Relaxed structures from a DFT study of the hcp Ru(0001) / 3.5 Cl atoms per nm² / hcp Ru(0001) junction

They can include metastable forms and reference structures, such as a clean host or a free molecule. Learned potentials proposed many of the starting structures, and made any amorphous part.

The stack (Cl2Ru88), relaxed in r2SCAN under constraints:
90
Lattice="8.1127 0 0 -4.0563 7.0258 0 0 0 33" pbc="T T F"
Ru 0 1.561 6.5
Ru 2.704 1.561 6.5
Ru 5.408 1.561 6.5
Ru -1.352 3.903 6.5
Ru 1.352 3.903 6.5
Ru 4.056 3.903 6.5
Ru -2.704 6.245 6.5
Ru 0 6.245 6.5
Ru 2.704 6.245 6.5
Ru 0 0 8.631
Ru 2.704 0 8.631
Ru 5.408 0 8.631
Ru -1.352 2.342 8.631
Ru 1.352 2.342 8.631
Ru 4.056 2.342 8.631
Ru -2.704 4.684 8.631
Ru 0 4.684 8.631
Ru 2.704 4.684 8.631
Ru 2.704 1.558 10.744
Ru 5.407 1.559 10.745
Ru -1.351 3.904 10.745
Ru -2.702 6.245 10.743
Ru -0.006 1.564 10.77
Ru 1.352 3.905 10.753
Ru 4.053 3.903 10.757
Ru -0.003 6.245 10.757
Ru 2.702 6.242 10.753
Ru 2.684 0.011 12.901
Ru 8.097 0 12.855
Ru -1.352 2.341 12.862
Ru 4.05 2.341 12.874
Ru 1.343 2.356 12.854
Ru -2.708 4.69 12.874
Ru 0.004 4.68 12.898
Ru 2.706 4.683 12.89
Ru 1.358 7.024 12.897
Ru 5.333 1.519 14.996
Ru 2.773 1.573 15.041
Ru 4.068 3.896 15.034
Ru -1.354 3.988 14.996
Ru -2.681 6.179 15.042
Ru 1.392 3.972 15.054
Ru 0.013 6.236 15.05
Ru 2.663 6.174 15.055
Cl 0.411 1.325 15.447
Cl 6.395 2.553 16.832
Ru 4.033 2.305 17.238
Ru -2.682 4.724 17.237
Ru 0.086 4.729 17.224
Ru 2.736 4.667 17.229
Ru 1.358 6.932 17.226
Ru -1.319 7.008 17.245
Ru 1.473 2.358 17.283
Ru 4.103 6.916 17.283
Ru 0.045 1.537 19.417
Ru 2.756 1.537 19.405
Ru 5.462 1.522 19.425
Ru -1.291 3.879 19.424
Ru 1.391 3.88 19.382
Ru 4.122 3.867 19.378
Ru -2.655 6.214 19.405
Ru 0.043 6.221 19.389
Ru 2.746 6.224 19.381
Ru -1.3 2.315 21.509
Ru 1.399 2.32 21.534
Ru 4.102 2.321 21.535
Ru -2.661 4.659 21.536
Ru 0.047 4.662 21.526
Ru 2.753 4.659 21.522
Ru -4.012 7.001 21.534
Ru -1.304 7.001 21.522
Ru 1.398 7 21.526
Ru 0.045 1.537 23.648
Ru 2.75 1.537 23.648
Ru 5.454 1.537 23.648
Ru -1.307 3.879 23.648
Ru 1.398 3.879 23.648
Ru 4.102 3.879 23.648
Ru -2.659 6.221 23.648
Ru 0.045 6.221 23.648
Ru 2.75 6.221 23.648
Ru -1.307 2.318 25.779
Ru 1.398 2.318 25.779
Ru 4.102 2.318 25.779
Ru -2.659 4.66 25.779
Ru 0.046 4.66 25.779
Ru 2.75 4.66 25.779
Ru -4.011 7.002 25.779
Ru -1.307 7.002 25.779
Ru 1.398 7.002 25.779

The stack (Cl2Ru88), relaxed in r2SCAN under constraints:
90
Lattice="8.1127 0 0 -4.0563 7.0258 0 0 0 33" pbc="T T F"
Ru 0 1.561 6.5
Ru 2.704 1.561 6.5
Ru 5.408 1.561 6.5
Ru -1.352 3.903 6.5
Ru 1.352 3.903 6.5
Ru 4.056 3.903 6.5
Ru -2.704 6.245 6.5
Ru 0 6.245 6.5
Ru 2.704 6.245 6.5
Ru 0 0 8.631
Ru 2.704 0 8.631
Ru 5.408 0 8.631
Ru -1.352 2.342 8.631
Ru 1.352 2.342 8.631
Ru 4.056 2.342 8.631
Ru -2.704 4.684 8.631
Ru 0 4.684 8.631
Ru 2.704 4.684 8.631
Ru 2.714 1.558 10.74
Ru 5.412 1.556 10.744
Ru -1.346 3.901 10.744
Ru -2.696 6.235 10.74
Ru -0.004 1.563 10.752
Ru 1.356 3.915 10.752
Ru 4.057 3.901 10.756
Ru 0 6.244 10.756
Ru 2.695 6.233 10.752
Ru 5.413 0.002 12.909
Ru 4.074 2.337 12.898
Ru 1.394 2.374 12.854
Ru 6.737 2.355 12.858
Ru -2.692 4.67 12.897
Ru 0.001 4.679 12.91
Ru 2.708 4.682 12.898
Ru -1.339 7.018 12.89
Ru 4.051 6.973 12.853
Cl 0.454 1.294 14.658
Ru 5.346 1.539 15.054
Ru 2.779 1.578 15.06
Ru 4.068 3.896 15.083
Ru -1.363 3.964 15.054
Ru 1.386 3.987 15.075
Ru -2.683 6.169 15.061
Ru 0.002 6.242 15.064
Ru 2.648 6.172 15.076
Cl -1.168 2.233 16.703
Ru 2.682 0.013 17.231
Ru 3.987 2.342 17.247
Ru -2.738 4.744 17.247
Ru 2.702 4.686 17.241
Ru 0.028 4.754 17.234
Ru 1.306 6.966 17.237
Ru 1.4 2.362 17.27
Ru 4.062 6.976 17.27
Ru -0.003 1.561 19.416
Ru 2.701 1.562 19.392
Ru 5.402 1.563 19.407
Ru -1.359 3.904 19.405
Ru 1.334 3.903 19.379
Ru 4.063 3.898 19.365
Ru -2.708 6.245 19.393
Ru -0.005 6.245 19.387
Ru 2.695 6.257 19.379
Ru 2.7 0.001 21.507
Ru 1.351 2.345 21.529
Ru 4.055 2.342 21.53
Ru 6.757 2.343 21.497
Ru -0.002 4.685 21.522
Ru 2.701 4.685 21.519
Ru 5.407 4.683 21.53
Ru 1.349 7.025 21.523
Ru 4.051 7.024 21.53
Ru -0.002 1.559 23.641
Ru 2.702 1.559 23.641
Ru 5.406 1.559 23.641
Ru -1.355 3.901 23.641
Ru 1.35 3.901 23.641
Ru 4.054 3.901 23.641
Ru -2.707 6.243 23.641
Ru -0.002 6.243 23.641
Ru 2.702 6.243 23.641
Ru 1.35 2.34 25.772
Ru 4.054 2.34 25.772
Ru 6.758 2.34 25.772
Ru -0.002 4.682 25.772
Ru 2.702 4.682 25.772
Ru 5.406 4.682 25.772
Ru -1.355 7.024 25.772
Ru 1.35 7.024 25.772
Ru 4.054 7.024 25.772

The stack (Cl2Ru88), relaxed in r2SCAN under constraints:
90
Lattice="8.1127 0 0 -4.0563 7.0258 0 0 0 33" pbc="T T F"
Ru 0 1.561 6.5
Ru 2.704 1.561 6.5
Ru 5.408 1.561 6.5
Ru -1.352 3.903 6.5
Ru 1.352 3.903 6.5
Ru 4.056 3.903 6.5
Ru -2.704 6.245 6.5
Ru 0 6.245 6.5
Ru 2.704 6.245 6.5
Ru 0 0 8.631
Ru 2.704 0 8.631
Ru 5.408 0 8.631
Ru -1.352 2.342 8.631
Ru 1.352 2.342 8.631
Ru 4.056 2.342 8.631
Ru -2.704 4.684 8.631
Ru 0 4.684 8.631
Ru 2.704 4.684 8.631
Ru 2.704 1.559 10.745
Ru 5.399 1.557 10.74
Ru -1.353 3.914 10.74
Ru 1.353 3.903 10.749
Ru -2.702 6.246 10.746
Ru 2.703 6.243 10.749
Ru 0.002 1.561 10.752
Ru 4.055 3.904 10.76
Ru 0.002 6.243 10.753
Ru 4.054 2.337 12.888
Ru 1.401 2.366 12.884
Ru 6.701 2.378 12.855
Ru -2.701 4.69 12.887
Ru 0.014 4.685 12.899
Ru 2.708 4.682 12.897
Ru -1.348 7.025 12.916
Ru 1.36 7.015 12.897
Ru 4.062 6.973 12.885
Cl -0.087 1.608 14.564
Ru 5.329 1.557 15.023
Ru -1.387 3.973 15.023
Ru 0.019 6.233 15.047
Ru 2.8 1.548 15.071
Ru 4.09 3.885 15.082
Ru 1.409 3.958 15.076
Ru -2.644 6.169 15.07
Ru 2.686 6.169 15.076
Ru 1.504 2.34 17.247
Ru 4.076 2.325 17.23
Ru -2.677 4.683 17.231
Ru 0.061 4.727 17.21
Ru 2.741 4.668 17.235
Ru -3.976 6.906 17.247
Ru -1.315 7.007 17.21
Ru 1.348 6.957 17.211
Cl -0.852 2.061 17.307
Ru 0.064 1.527 19.391
Ru 2.762 1.54 19.383
Ru 5.424 1.534 19.414
Ru -1.319 3.906 19.413
Ru 1.383 3.894 19.379
Ru 4.111 3.875 19.354
Ru -2.654 6.212 19.383
Ru 0.044 6.222 19.383
Ru 2.731 6.228 19.378
Ru -1.308 2.32 21.502
Ru 1.406 2.323 21.524
Ru 4.103 2.319 21.527
Ru -2.657 4.661 21.527
Ru 0.051 4.659 21.527
Ru 2.75 4.662 21.515
Ru -4.009 6.995 21.525
Ru -1.306 7.004 21.506
Ru 1.403 7.001 21.527
Ru 0.046 1.538 23.638
Ru 2.75 1.538 23.638
Ru 5.454 1.538 23.638
Ru -1.306 3.88 23.638
Ru 1.398 3.88 23.638
Ru 4.102 3.88 23.638
Ru -2.658 6.222 23.638
Ru 0.046 6.222 23.638
Ru 2.75 6.222 23.638
Ru -1.306 2.319 25.769
Ru 1.398 2.319 25.769
Ru 4.102 2.319 25.769
Ru -2.658 4.661 25.769
Ru 0.046 4.661 25.769
Ru 2.75 4.661 25.769
Ru -4.01 7.002 25.769
Ru -1.306 7.002 25.769
Ru 1.398 7.002 25.769

The stack (Cl2Ru88), relaxed in r2SCAN under constraints:
90
Lattice="8.1127 0 0 -4.0563 7.0258 0 0 0 33" pbc="T T F"
Ru 0 1.561 6.5
Ru 2.704 1.561 6.5
Ru 5.408 1.561 6.5
Ru -1.352 3.903 6.5
Ru 1.352 3.903 6.5
Ru 4.056 3.903 6.5
Ru -2.704 6.245 6.5
Ru 0 6.245 6.5
Ru 2.704 6.245 6.5
Ru 0 0 8.631
Ru 2.704 0 8.631
Ru 5.408 0 8.631
Ru -1.352 2.342 8.631
Ru 1.352 2.342 8.631
Ru 4.056 2.342 8.631
Ru -2.704 4.684 8.631
Ru 0 4.684 8.631
Ru 2.704 4.684 8.631
Ru 5.41 1.562 10.748
Ru -1.352 3.901 10.748
Ru 1.35 3.901 10.746
Ru 2.705 6.246 10.746
Ru -0.003 1.562 10.765
Ru 2.701 1.556 10.757
Ru 4.051 3.905 10.773
Ru -2.703 6.25 10.756
Ru -0.005 6.247 10.762
Ru 5.409 0.007 12.876
Ru 1.358 2.342 12.905
Ru 4.041 2.342 12.858
Ru 6.74 2.354 12.901
Ru -2.713 4.697 12.857
Ru -0.004 4.68 12.877
Ru 2.704 4.684 12.86
Ru -4.053 7.022 12.905
Ru -1.35 7.025 12.905
Ru 2.662 1.497 15.043
Ru 5.426 1.495 15.038
Ru 0.02 1.551 15.043
Ru -1.283 3.922 15.038
Ru 1.285 3.874 14.982
Ru 0.011 6.24 15.01
Ru -2.67 6.314 15.043
Ru 2.696 6.319 14.981
Cl 4.469 3.666 15.418
Cl 2.354 4.891 16.858
Ru 0.102 0.071 17.246
Ru 1.341 2.22 17.245
Ru -1.309 2.319 17.24
Ru 5.406 0.053 17.253
Ru 4.123 2.207 17.321
Ru -2.547 4.696 17.322
Ru -0.043 4.663 17.254
Ru -1.319 7.01 17.262
Ru 6.811 0.735 19.424
Ru 1.391 0.761 19.435
Ru 4.11 0.752 19.44
Ru 0.067 3.106 19.426
Ru 5.44 3.107 19.435
Ru -1.297 5.438 19.439
Ru 2.755 3.097 19.463
Ru 1.404 5.438 19.494
Ru 4.106 5.439 19.463
Ru -1.301 2.315 21.537
Ru 1.401 2.317 21.562
Ru 4.102 2.317 21.567
Ru -2.657 4.661 21.567
Ru 0.049 4.656 21.568
Ru 2.761 4.654 21.558
Ru -4.008 7.001 21.563
Ru -1.304 7.001 21.559
Ru 1.404 7.002 21.569
Ru 1.4 0.757 23.683
Ru 4.105 0.757 23.683
Ru 6.809 0.757 23.683
Ru 0.048 3.099 23.683
Ru 2.753 3.099 23.683
Ru 5.457 3.099 23.683
Ru -1.304 5.441 23.683
Ru 1.4 5.441 23.683
Ru 4.105 5.441 23.683
Ru -1.304 2.318 25.814
Ru 1.4 2.318 25.814
Ru 4.105 2.318 25.814
Ru -2.656 4.66 25.814
Ru 0.048 4.66 25.814
Ru 2.753 4.66 25.814
Ru -4.008 7.002 25.814
Ru -1.304 7.002 25.814
Ru 1.4 7.002 25.814

The stack (Cl2Ru88), relaxed in r2SCAN under constraints:
90
Lattice="8.1127 0 0 -4.0563 7.0258 0 0 0 33" pbc="T T F"
Ru 0 1.561 6.5
Ru 2.704 1.561 6.5
Ru 5.408 1.561 6.5
Ru -1.352 3.903 6.5
Ru 1.352 3.903 6.5
Ru 4.056 3.903 6.5
Ru -2.704 6.245 6.5
Ru 0 6.245 6.5
Ru 2.704 6.245 6.5
Ru 0 0 8.631
Ru 2.704 0 8.631
Ru 5.408 0 8.631
Ru -1.352 2.342 8.631
Ru 1.352 2.342 8.631
Ru 4.056 2.342 8.631
Ru -2.704 4.684 8.631
Ru 0 4.684 8.631
Ru 2.704 4.684 8.631
Ru 0.002 1.557 10.747
Ru 5.408 1.557 10.747
Ru 1.348 3.896 10.749
Ru 4.062 3.896 10.749
Ru -2.701 6.239 10.744
Ru -0.002 6.239 10.744
Ru 2.705 1.556 10.769
Ru -1.351 3.902 10.764
Ru 2.705 6.246 10.773
Ru 0.018 0.015 12.858
Ru 5.393 0.015 12.858
Ru 1.345 2.333 12.893
Ru 4.066 2.333 12.893
Ru 6.762 2.323 12.91
Ru -2.703 4.699 12.898
Ru 0.002 4.699 12.897
Ru 2.706 4.673 12.885
Ru -1.351 7.022 12.915
Ru 0.018 1.566 15.025
Ru 2.707 1.565 15.043
Ru 5.395 1.566 15.025
Ru 1.283 3.815 15.008
Ru 4.13 3.815 15.008
Ru -1.35 3.897 15.024
Cl 2.707 5.702 15.029
Ru -2.64 6.242 15.047
Ru -0.06 6.242 15.047
Ru 1.294 2.26 17.214
Ru 4.122 2.26 17.215
Ru 6.764 2.307 17.175
Ru -2.586 4.683 17.213
Ru -0.111 4.683 17.213
Ru 2.708 0.009 17.265
Ru 0.095 0.106 17.277
Ru 5.322 0.105 17.276
Cl 2.709 4.765 17.747
Ru 1.344 0.796 19.415
Ru 4.074 0.796 19.415
Ru 6.765 0.782 19.407
Ru 0.007 3.13 19.41
Ru 2.709 3.091 19.442
Ru 5.411 3.13 19.41
Ru -1.347 5.451 19.422
Ru 1.31 5.494 19.462
Ru 4.108 5.494 19.462
Ru -1.347 2.339 21.529
Ru 0.009 0.009 21.566
Ru 2.71 0.008 21.552
Ru 5.41 0.009 21.566
Ru 1.357 2.346 21.553
Ru 4.062 2.346 21.553
Ru -2.691 4.686 21.559
Ru -0.002 4.686 21.559
Ru 2.71 4.688 21.567
Ru 1.358 0.783 23.676
Ru 4.062 0.783 23.676
Ru 6.767 0.783 23.676
Ru 0.006 3.125 23.676
Ru 2.71 3.125 23.676
Ru 5.415 3.125 23.676
Ru -1.346 5.467 23.676
Ru 1.358 5.467 23.676
Ru 4.062 5.467 23.676
Ru 0.006 0.002 25.807
Ru 2.71 0.002 25.807
Ru 5.415 0.002 25.807
Ru -1.346 2.344 25.807
Ru 1.358 2.344 25.807
Ru 4.062 2.344 25.807
Ru -2.698 4.686 25.807
Ru 0.006 4.686 25.807
Ru 2.71 4.686 25.807

The stack (Cl2Ru88), relaxed in r2SCAN under constraints:
90
Lattice="8.1127 0 0 -4.0563 7.0258 0 0 0 33" pbc="T T F"
Ru 0 1.561 6.5
Ru 2.704 1.561 6.5
Ru 5.408 1.561 6.5
Ru -1.352 3.903 6.5
Ru 1.352 3.903 6.5
Ru 4.056 3.903 6.5
Ru -2.704 6.245 6.5
Ru 0 6.245 6.5
Ru 2.704 6.245 6.5
Ru 0 0 8.631
Ru 2.704 0 8.631
Ru 5.408 0 8.631
Ru -1.352 2.342 8.631
Ru 1.352 2.342 8.631
Ru 4.056 2.342 8.631
Ru -2.704 4.684 8.631
Ru 0 4.684 8.631
Ru 2.704 4.684 8.631
Ru 0.002 1.559 10.75
Ru -1.354 3.905 10.749
Ru 4.053 3.894 10.742
Ru -2.698 6.234 10.74
Ru 2.704 1.558 10.756
Ru 5.409 1.555 10.755
Ru 1.357 3.901 10.755
Ru 2.701 6.243 10.757
Ru 0.007 6.253 10.774
Ru -1.341 2.368 12.816
Ru 1.355 2.368 12.828
Ru -2.699 4.681 12.827
Ru 0.008 4.695 12.834
Ru -4.037 7.015 12.832
Ru 5.424 0.017 12.904
Ru 4.063 2.339 12.89
Ru 2.704 4.689 12.884
Ru -1.348 7.008 12.894
Cl 0.425 0.832 15.05
Ru 5.281 1.509 15.11
Ru 2.776 1.567 15.084
Cl -0.982 3.233 15.072
Ru 3.947 3.86 15.07
Ru 1.43 3.968 15.077
Ru -2.534 5.913 15.087
Ru 2.628 6.167 15.103
Ru 0.06 6.302 15.115
Ru 1.323 0.745 17.331
Ru 4.022 0.766 17.285
Ru 6.711 0.776 17.337
Ru -0.053 3.109 17.347
Ru 2.653 3.102 17.268
Ru 5.367 3.108 17.333
Ru -1.382 5.439 17.333
Ru 1.323 5.442 17.278
Ru 4.04 5.438 17.274
Ru -0.029 1.546 19.411
Ru 2.672 1.547 19.403
Ru 5.378 1.541 19.403
Ru -1.379 3.894 19.415
Ru 1.325 3.885 19.406
Ru 4.017 3.885 19.38
Ru -2.724 6.225 19.419
Ru -0.022 6.227 19.423
Ru 2.675 6.231 19.4
Ru 6.733 0.765 21.549
Ru 2.677 3.107 21.55
Ru 5.375 3.108 21.546
Ru 1.329 5.447 21.549
Ru 4.024 5.444 21.535
Ru 1.324 0.764 21.558
Ru 4.028 0.768 21.552
Ru -0.029 3.104 21.557
Ru -1.38 5.448 21.558
Ru -0.026 1.545 23.676
Ru 2.678 1.545 23.676
Ru 5.383 1.545 23.676
Ru -1.378 3.887 23.676
Ru 1.326 3.887 23.676
Ru 4.031 3.887 23.676
Ru -2.73 6.229 23.676
Ru -0.026 6.229 23.676
Ru 2.678 6.229 23.676
Ru 1.326 0.764 25.807
Ru 4.031 0.764 25.807
Ru 6.735 0.764 25.807
Ru -0.026 3.106 25.807
Ru 2.678 3.106 25.807
Ru 5.383 3.106 25.807
Ru -1.378 5.448 25.807
Ru 1.326 5.448 25.807
Ru 4.031 5.448 25.807

The stack (Cl2Ru87), relaxed in r2SCAN under constraints:
89
Lattice="8.1127 0 0 -4.0563 7.0258 0 0 0 33" pbc="T T F"
Ru 0 1.561 6.5
Ru 2.704 1.561 6.5
Ru 5.408 1.561 6.5
Ru -1.352 3.903 6.5
Ru 1.352 3.903 6.5
Ru 4.056 3.903 6.5
Ru -2.704 6.245 6.5
Ru 0 6.245 6.5
Ru 2.704 6.245 6.5
Ru 0 0 8.631
Ru 2.704 0 8.631
Ru 5.408 0 8.631
Ru -1.352 2.342 8.631
Ru 1.352 2.342 8.631
Ru 4.056 2.342 8.631
Ru -2.704 4.684 8.631
Ru 0 4.684 8.631
Ru 2.704 4.684 8.631
Ru 2.702 1.559 10.745
Ru 1.349 3.899 10.747
Ru -0.004 6.242 10.747
Ru 2.702 6.242 10.747
Ru -0.002 1.557 10.766
Ru 5.407 1.559 10.75
Ru -1.352 3.902 10.765
Ru 4.055 3.902 10.75
Ru -2.708 6.245 10.766
Ru 2.705 0.009 12.901
Ru 1.36 2.337 12.901
Ru 4.046 2.335 12.91
Ru 6.754 2.343 12.893
Ru 0.004 4.686 12.904
Ru 2.704 4.686 12.894
Ru 5.407 4.676 12.893
Ru 1.355 7.024 12.893
Ru 4.05 7.021 12.906
Ru 0.009 1.535 14.988
Ru 2.695 1.553 15.001
Ru 5.396 1.56 15.019
Ru -1.365 3.893 14.976
Ru 1.344 3.884 14.984
Ru 4.05 3.89 15.02
Ru -0.019 6.246 14.984
Ru 2.693 6.237 15.023
Ru -2.719 6.262 14.989
Ru 5.524 0.058 17.184
Ru 6.712 2.306 17.183
Ru 4.123 2.38 17.184
Cl 0.75 3.312 17.201
Ru 5.353 4.66 17.183
Ru 2.81 4.757 17.184
Cl -0.797 5.988 17.199
Ru 4.014 7.001 17.186
Ru 0.003 1.535 19.397
Ru 2.699 1.557 19.398
Ru 5.394 1.561 19.357
Ru -1.372 3.891 19.417
Ru 1.341 3.885 19.408
Ru 4.048 3.891 19.357
Ru -0.022 6.245 19.407
Ru 2.692 6.237 19.352
Ru -2.724 6.26 19.397
Ru 2.702 0.007 21.49
Ru 5.415 0.001 21.497
Ru 1.357 2.336 21.49
Ru 4.05 2.338 21.484
Ru 6.755 2.344 21.502
Ru 0.004 4.686 21.489
Ru 2.709 4.689 21.497
Ru 5.407 4.677 21.502
Ru 4.05 7.022 21.492
Ru 0 1.559 23.616
Ru 2.704 1.559 23.616
Ru 5.408 1.559 23.616
Ru -1.352 3.901 23.616
Ru 1.352 3.901 23.616
Ru 4.056 3.901 23.616
Ru -2.704 6.242 23.616
Ru 0 6.242 23.616
Ru 2.704 6.242 23.616
Ru 1.352 2.339 25.747
Ru 4.056 2.339 25.747
Ru 6.76 2.339 25.747
Ru 0 4.681 25.747
Ru 2.704 4.681 25.747
Ru 5.408 4.681 25.747
Ru -1.352 7.023 25.747
Ru 1.352 7.023 25.747
Ru 4.056 7.023 25.747

The stack (Cl2Ru87), relaxed in r2SCAN under constraints:
89
Lattice="8.1127 0 0 -4.0563 7.0258 0 0 0 33" pbc="T T F"
Ru 0 1.561 6.5
Ru 2.704 1.561 6.5
Ru 5.408 1.561 6.5
Ru -1.352 3.903 6.5
Ru 1.352 3.903 6.5
Ru 4.056 3.903 6.5
Ru -2.704 6.245 6.5
Ru 0 6.245 6.5
Ru 2.704 6.245 6.5
Ru 0 0 8.631
Ru 2.704 0 8.631
Ru 5.408 0 8.631
Ru -1.352 2.342 8.631
Ru 1.352 2.342 8.631
Ru 4.056 2.342 8.631
Ru -2.704 4.684 8.631
Ru 0 4.684 8.631
Ru 2.704 4.684 8.631
Ru -0.011 1.555 10.741
Ru 4.058 3.903 10.737
Ru 2.707 1.549 10.765
Ru 5.407 1.565 10.76
Ru -1.351 3.9 10.752
Ru 1.345 3.904 10.757
Ru -2.699 6.248 10.757
Ru -0.003 6.242 10.752
Ru 2.706 6.244 10.753
Ru 1.361 2.338 12.841
Ru 2.709 4.7 12.839
Ru 0.007 0.005 12.879
Ru 2.725 0.013 12.895
Ru 4.063 2.338 12.855
Ru -1.35 2.361 12.892
Ru -2.697 4.686 12.878
Ru 0.014 4.69 12.871
Ru 1.35 7.023 12.895
Ru -0.127 1.502 15.037
Ru 5.444 1.564 15.029
Cl 1.943 3.026 14.995
Ru 4.116 3.947 15.034
Ru -2.751 6.227 15.011
Ru 0.087 6.172 15.02
Ru 2.717 6.281 15.035
Ru -1.375 3.923 15.051
Cl 2.779 0.512 16.348
Ru 5.481 0.003 17.19
Ru 8.058 0.002 17.204
Ru -1.353 2.368 17.193
Ru 1.302 2.418 17.228
Ru 4.098 2.395 17.223
Ru 0.027 4.668 17.189
Ru 5.391 4.668 17.212
Ru 2.716 4.712 17.256
Ru 0.008 1.57 19.336
Ru 5.4 1.571 19.328
Ru -1.345 3.932 19.32
Ru 1.341 3.929 19.334
Ru 4.063 3.919 19.35
Ru -2.684 6.267 19.326
Ru -0.016 6.259 19.339
Ru 2.708 6.261 19.343
Ru 2.7 1.575 19.361
Ru 0.002 0.02 21.475
Ru 2.705 0.02 21.451
Ru 5.409 0.021 21.461
Ru -1.352 2.361 21.46
Ru 1.353 2.362 21.476
Ru 4.058 2.362 21.467
Ru -2.703 4.71 21.478
Ru 0 4.711 21.476
Ru 2.703 4.705 21.463
Ru 0 1.581 23.589
Ru 2.705 1.581 23.589
Ru 5.409 1.581 23.589
Ru -1.352 3.923 23.589
Ru 1.352 3.923 23.589
Ru 4.057 3.923 23.589
Ru -2.704 6.265 23.589
Ru 0 6.265 23.589
Ru 2.705 6.265 23.589
Ru 0 0.019 25.72
Ru 2.705 0.019 25.72
Ru 5.409 0.019 25.72
Ru -1.352 2.361 25.72
Ru 1.352 2.361 25.72
Ru 4.057 2.361 25.72
Ru -2.704 4.703 25.72
Ru 0 4.703 25.72
Ru 2.705 4.703 25.72

The stack (Cl2Ru87), relaxed in r2SCAN under constraints:
89
Lattice="8.1127 0 0 -4.0563 7.0258 0 0 0 33" pbc="T T F"
Ru 0 1.561 6.5
Ru 2.704 1.561 6.5
Ru 5.408 1.561 6.5
Ru -1.352 3.903 6.5
Ru 1.352 3.903 6.5
Ru 4.056 3.903 6.5
Ru -2.704 6.245 6.5
Ru 0 6.245 6.5
Ru 2.704 6.245 6.5
Ru 0 0 8.631
Ru 2.704 0 8.631
Ru 5.408 0 8.631
Ru -1.352 2.342 8.631
Ru 1.352 2.342 8.631
Ru 4.056 2.342 8.631
Ru -2.704 4.684 8.631
Ru 0 4.684 8.631
Ru 2.704 4.684 8.631
Ru 5.396 1.552 10.73
Ru 1.355 3.904 10.738
Ru -2.705 6.243 10.749
Ru 0.005 1.551 10.757
Ru 2.703 1.565 10.755
Ru -1.356 3.909 10.757
Ru 4.063 3.904 10.76
Ru 0.004 6.238 10.755
Ru 2.711 6.247 10.76
Ru -1.338 2.347 12.822
Ru 1.368 2.338 12.85
Ru 0.007 4.697 12.85
Ru 0.018 0.011 12.891
Ru 4.063 2.36 12.881
Ru -2.685 4.69 12.889
Ru 2.717 4.689 12.885
Ru -1.353 7.023 12.908
Ru 1.373 7.019 12.88
Ru 5.325 1.51 15.006
Ru 2.739 1.555 15.015
Cl -0.661 2.75 14.977
Ru 4.059 3.917 15.041
Ru 2.721 6.237 15.042
Ru -2.688 6.251 15.013
Ru 0.016 6.274 15.015
Ru 1.427 3.943 15.05
Ru 2.725 0.01 17.155
Ru 1.48 2.345 17.219
Ru 4.016 2.366 17.169
Ru 2.742 4.705 17.203
Ru -2.7 4.783 17.189
Ru 0.067 4.79 17.219
Ru -3.968 6.979 17.189
Ru 1.355 6.977 17.17
Cl -1.235 2.411 17.653
Ru 4.103 3.924 19.333
Ru 2.748 6.271 19.332
Ru 0.097 1.553 19.375
Ru 2.754 1.59 19.35
Ru 5.415 1.562 19.356
Ru 1.401 3.929 19.352
Ru -1.308 3.989 19.376
Ru -2.664 6.267 19.355
Ru 0.053 6.27 19.351
Ru 0.051 0.018 21.5
Ru 2.755 0.026 21.469
Ru 5.46 0.028 21.494
Ru -1.304 2.367 21.487
Ru 1.409 2.369 21.499
Ru 4.108 2.368 21.494
Ru -2.661 4.716 21.5
Ru 0.056 4.715 21.499
Ru 2.753 4.71 21.489
Ru 0.051 1.587 23.609
Ru 2.755 1.587 23.609
Ru 5.46 1.587 23.609
Ru -1.301 3.929 23.609
Ru 1.403 3.929 23.609
Ru 4.107 3.929 23.609
Ru -2.653 6.271 23.609
Ru 0.051 6.271 23.609
Ru 2.755 6.271 23.609
Ru 0.051 0.026 25.74
Ru 2.755 0.026 25.74
Ru 5.46 0.026 25.74
Ru -1.301 2.368 25.74
Ru 1.403 2.368 25.74
Ru 4.107 2.368 25.74
Ru -2.653 4.71 25.74
Ru 0.051 4.71 25.74
Ru 2.755 4.71 25.74
